Relaxed point defects in VC (Fm-3m)

Each is one defect in a periodic cell, named by the atoms that it adds and removes. Nearby atoms may have rearranged, and its site needn't be the most stable one. Unless it was free, the lattice is the bulk crystal's, which may come from another functional.

One interstitial H atom (C27HV27), relaxed in PBEsol with the lattice free:
55
Lattice="6.184 -0.0103 -6.184 -6.184 -6.184 -0.0103 -0.0103 6.184 -6.184" pbc="T T T"
V 0.051 0.049 -12.264
C 0.002 -0.001 -10.296
C 2.068 2.065 -10.32
V 2.065 4.119 -10.317
C 4.126 4.124 -10.314
C 0.001 -2.056 -8.253
C -2.054 -0.001 -8.253
V 0.016 0.014 -8.268
C 2.043 -0.001 -8.254
V 4.012 0.049 -8.303
C 0.002 2.041 -8.254
V 2.068 2.066 -8.253
C 4.125 2.068 -8.254
V 0.051 4.009 -8.303
C 2.07 4.123 -8.254
V 4.118 4.116 -8.253
V -2.058 -4.129 -6.194
C 0.012 -4.116 -6.193
V -4.127 -2.06 -6.194
C -2.054 -2.056 -6.199
V 0.011 -2.068 -6.186
C 2.072 -2.06 -6.194
C -4.113 0.009 -6.193
V -2.066 0.009 -6.186
C 0.001 -0.001 -6.198
V 2.061 0.005 -6.173
C 4.135 0.002 -6.193
V -4.119 2.073 -6.19
C -2.058 2.07 -6.194
V 0.008 2.058 -6.173
C 2.068 2.065 -6.185
C 0.004 4.133 -6.193
V 0.018 0.016 -4.151
V -2.069 -6.179 -4.129
V -4.113 -4.115 -4.139
C -2.057 -4.119 -4.136
V 0.011 -4.118 -4.136
V -6.176 -2.071 -4.129
C -4.116 -2.06 -4.136
V -2.058 -2.06 -4.125
C 0.012 -2.061 -4.139
V -4.116 0.008 -4.136
C -2.059 0.009 -4.139
C 2.07 0.003 -4.128
V -2.062 2.073 -4.134
C 0.005 2.067 -4.128
V -4.091 -6.168 -2.086
V -6.166 -4.093 -2.086
C -4.114 -4.117 -2.074
V -2.069 -4.126 -2.076
V -4.123 -2.071 -2.076
C -2.049 -2.051 -2.072
C 0.027 0.025 -2.085
H -0.647 -0.649 -1.411
V -2.051 -2.053 -0.007
